Relaxed structures: Pm-3m FeNi3(100) on P4/nmm BaHI(001)

2 cells of FeNi3(100) on 1 of BaHI(001), with [01-1] along [100]; the film is strained by −4.9% and −4.9% in the plane and +5.4% along its normal. The learned potential PET-MAD placed the film on the substrate, for up to three pairs of terminations. DFT then relaxed up to 6 Å on each side of the interface, with the rest of the substrate held and the rest of the film rigid, and the same atoms of each slab alone.

The interface (6 Ba, 8 Fe, 6 H, 6 I and 24 Ni atoms), relaxed in r2SCAN+rVV10:
50
Lattice="4.7147 0 0 0 4.7147 0 0 0 50.4" pbc="T T F"
I 2.357 0 7.441
Ba 0 2.358 8.852
H 2.351 2.355 10.152
H 0 4.714 10.151
Ba 2.353 0.002 11.476
I 0 2.357 12.745
I 2.357 0 15.187
Ba 0 2.357 16.484
H 0 0 17.816
H 2.357 2.357 17.816
Ba 2.357 0 19.148
I 0 2.357 20.445
I 2.357 0 22.887
Ba 0.001 2.357 24.141
H 0.002 0 25.491
H 2.359 2.357 25.491
Ba 2.361 0 26.812
I 0.005 2.358 27.908
Ni 1.19 1.183 30.087
Ni 3.552 1.183 30.087
Ni 1.19 3.535 30.087
Ni 3.552 3.536 30.087
Fe 2.371 0.002 31.808
Ni 0.014 0.002 31.903
Fe 0.014 2.359 31.879
Ni 2.372 2.359 31.903
Ni 1.195 1.179 33.727
Ni 3.549 1.179 33.727
Ni 1.195 3.54 33.727
Ni 3.549 3.54 33.727
Ni 0.014 0.002 35.568
Fe 2.372 0.002 35.568
Fe 0.014 2.359 35.568
Ni 2.372 2.359 35.568
Ni 1.193 1.181 37.414
Ni 3.55 1.181 37.414
Ni 1.193 3.538 37.414
Ni 3.55 3.538 37.414
Ni 0.014 0.002 39.26
Fe 2.372 0.002 39.26
Fe 0.014 2.359 39.26
Ni 2.372 2.359 39.26
Ni 1.193 1.181 41.106
Ni 3.55 1.181 41.106
Ni 1.193 3.538 41.106
Ni 3.55 3.538 41.106
Ni 0.014 0.002 42.953
Fe 2.372 0.002 42.953
Fe 0.014 2.359 42.953
Ni 2.372 2.359 42.953

The slab of P4/nmm BaHI(001) alone (6 Ba, 6 H and 6 I atoms), relaxed in r2SCAN+rVV10:
18
Lattice="4.7147 0 0 0 4.7147 0 0 0 34.56" pbc="T T F"
I 2.357 0 6.91
Ba 0 2.358 8.321
H 2.351 2.355 9.621
H 0 4.714 9.62
Ba 2.353 0.002 10.945
I 0 2.357 12.214
I 2.357 0 14.656
Ba 0 2.357 15.953
H 0 0 17.285
H 2.357 2.357 17.285
Ba 2.357 0 18.617
I 0 2.357 19.914
I 2.357 0 22.356
Ba 4.712 2.357 23.63
H 2.354 2.354 24.951
H 4.713 4.712 24.95
Ba 2.359 4.714 26.253
I 0.001 2.354 27.65

The strained slab of Pm-3m FeNi3(100) alone (8 Fe and 24 Ni atoms), relaxed in r2SCAN+rVV10:
32
Lattice="4.7147 0 0 0 4.7147 0 0 0 26.88" pbc="T T F"
Ni 1.194 1.18 7.028
Ni 3.552 1.181 7.028
Ni 1.194 3.538 7.028
Ni 3.551 3.538 7.028
Ni 0.016 0.002 8.847
Fe 2.373 0.002 8.789
Fe 0.016 2.359 8.789
Ni 2.373 2.359 8.847
Ni 1.194 1.181 10.674
Ni 3.552 1.181 10.674
Ni 1.194 3.538 10.674
Ni 3.552 3.538 10.674
Ni 0.016 0.002 12.517
Fe 2.373 0.002 12.517
Fe 0.016 2.359 12.517
Ni 2.373 2.359 12.517
Ni 1.194 1.181 14.363
Ni 3.552 1.181 14.363
Ni 1.194 3.538 14.363
Ni 3.552 3.538 14.363
Ni 0.016 0.002 16.209
Fe 2.373 0.002 16.209
Fe 0.016 2.359 16.209
Ni 2.373 2.359 16.209
Ni 1.194 1.181 18.056
Ni 3.552 1.181 18.056
Ni 1.194 3.538 18.056
Ni 3.552 3.538 18.056
Ni 0.016 0.002 19.902
Fe 2.373 0.002 19.902
Fe 0.016 2.359 19.902
Ni 2.373 2.359 19.902

The interface (6 Ba, 8 Fe, 6 H, 6 I and 24 Ni atoms), relaxed in r2SCAN+rVV10:
50
Lattice="4.7147 0 0 0 4.7147 0 0 0 50.4" pbc="T T F"
I 2.357 0 7.195
Ba 0 2.358 8.606
H 2.351 2.355 9.905
H 0 4.714 9.905
Ba 2.353 0.002 11.23
I 0 2.357 12.499
I 2.357 0 14.941
Ba 0 2.357 16.238
H 0 0 17.57
H 2.357 2.357 17.57
Ba 2.357 0 18.902
I 0 2.357 20.199
I 2.357 0 22.641
Ba 4.712 2.355 23.856
H 2.353 2.354 25.173
H 4.711 4.71 25.173
Ba 2.354 4.712 26.488
I 4.711 2.354 27.508
Fe 4.68 2.328 30.184
Ni 2.323 2.325 30.437
Fe 2.322 4.683 30.356
Ni 4.679 4.686 30.437
Ni 1.138 1.154 32.188
Ni 3.507 1.154 32.188
Ni 1.138 3.499 32.188
Ni 3.507 3.499 32.188
Ni 2.323 2.327 34.039
Fe 4.68 2.326 34.021
Fe 2.323 4.684 34.004
Ni 4.68 4.684 34.039
Ni 1.144 1.148 35.87
Ni 3.501 1.148 35.87
Ni 1.144 3.505 35.87
Ni 3.501 3.505 35.87
Ni 2.323 2.327 37.716
Fe 4.68 2.327 37.716
Fe 2.323 4.684 37.716
Ni 4.68 4.684 37.716
Ni 1.144 1.148 39.562
Ni 3.501 1.148 39.562
Ni 1.144 3.505 39.562
Ni 3.501 3.505 39.562
Ni 2.323 2.327 41.409
Fe 4.68 2.327 41.409
Fe 2.323 4.684 41.409
Ni 4.68 4.684 41.409
Ni 1.144 1.148 43.255
Ni 3.501 1.148 43.255
Ni 1.144 3.505 43.255
Ni 3.501 3.505 43.255

The strained slab of Pm-3m FeNi3(100) alone (8 Fe and 24 Ni atoms), relaxed in r2SCAN+rVV10:
32
Lattice="4.7147 0 0 0 4.7147 0 0 0 26.88" pbc="T T F"
Fe 4.68 2.326 6.892
Fe 2.323 4.684 6.892
Ni 2.323 2.326 7.09
Ni 4.68 4.684 7.09
Ni 1.144 1.148 8.835
Ni 3.502 1.148 8.835
Ni 1.144 3.505 8.835
Ni 3.502 3.505 8.835
Ni 2.323 2.326 10.688
Fe 4.68 2.326 10.659
Fe 2.323 4.684 10.659
Ni 4.68 4.684 10.688
Ni 1.144 1.148 12.517
Ni 3.502 1.148 12.517
Ni 1.144 3.505 12.517
Ni 3.502 3.505 12.517
Ni 2.323 2.326 14.363
Fe 4.68 2.326 14.363
Fe 2.323 4.684 14.363
Ni 4.68 4.684 14.363
Ni 1.144 1.148 16.209
Ni 3.502 1.148 16.209
Ni 1.144 3.505 16.209
Ni 3.502 3.505 16.209
Ni 2.323 2.326 18.056
Fe 4.68 2.326 18.056
Fe 2.323 4.684 18.056
Ni 4.68 4.684 18.056
Ni 1.144 1.148 19.902
Ni 3.502 1.148 19.902
Ni 1.144 3.505 19.902
Ni 3.502 3.505 19.902
